Relaxed surfaces of BaHf4N6 (P2/m)

Miller indices refer to the conventional cell with roughly a = 5.6 Å, b = 3.3 Å, c = 9.1 Å, beta = 90.5°. A slab's termination, or an adsorbate's site, needn't be the most stable one. Unless it was free, the lattice is the bulk crystal's, which may come from another functional.

A (001) slab (4 Ba, 16 Hf and 24 N atoms), relaxed in r2SCAN with the first 26 atoms held:
44
Lattice="6.4634 0 0 3.1389 5.6501 0 0 0 33.9792" pbc="T T F"
N 4.677 2.752 12.445
N 7.909 2.752 12.445
N 6.247 5.577 12.445
N 9.478 5.577 12.445
Hf 4.673 0.848 13.802
Hf 3.011 3.673 13.802
Hf 1.472 0.866 13.933
Hf 6.273 3.691 13.933
N 3.099 1.823 14.79
N 7.9 4.648 14.79
N 6.272 1.789 14.869
N 4.61 4.614 14.869
Ba 4.553 2.679 16.99
Ba 9.354 5.504 16.99
N 4.496 0.744 19.11
N 2.834 3.569 19.11
N 1.207 0.71 19.19
N 6.008 3.535 19.19
Hf 2.834 1.667 20.046
Hf 7.635 4.492 20.046
Hf 6.096 1.685 20.177
Hf 4.433 4.51 20.177
N 4.429 2.606 21.534
N 7.661 2.606 21.534
N 5.999 5.431 21.534
N 9.231 5.431 21.534
Ba 9.512 5.597 8.235
N 1.44 0.848 10.044
N 4.766 0.843 10.035
N 3.051 3.757 10.035
N 6.279 3.695 10.147
Hf 3.103 1.826 10.858
Hf 6.332 1.861 11.081
Hf 4.702 4.632 11.081
Hf 7.866 4.629 11.054
Hf 4.437 0.672 22.898
Hf 2.742 3.552 22.898
Hf 6.041 3.555 22.925
Hf 1.202 0.707 23.121
N 7.629 4.489 23.832
N 2.865 1.686 23.935
N 6.003 1.691 23.944
N 4.393 4.426 23.944
Ba 4.396 2.586 25.744

A (001) slab (2 Ba, 8 Hf and 12 N atoms), relaxed in r2SCAN with the first 9 atoms held:
22
Lattice="3.2778 0 0 0 5.5706 0 0 0 31.8584" pbc="T T F"
N 1.639 2.642 12.445
N 0 5.427 12.445
Hf 1.639 4.458 13.802
Hf 0 1.707 13.933
N 0 3.595 14.79
N 1.639 0.743 14.869
Ba 0 5.283 16.99
N 1.639 4.253 19.11
N 0 1.4 19.19
Ba 0 0.003 8.12
N 1.639 4.546 9.975
N 0 1.675 10.098
Hf 0 3.563 10.989
Hf 1.639 0.823 11.133
Hf 0 3.287 20.105
Hf 1.639 0.53 20.212
N 1.639 2.386 21.458
N 0 5.137 21.492
Hf 0 1.403 23.038
Hf 1.639 4.186 23.008
N 1.639 0.493 23.805
N 0 3.281 23.806
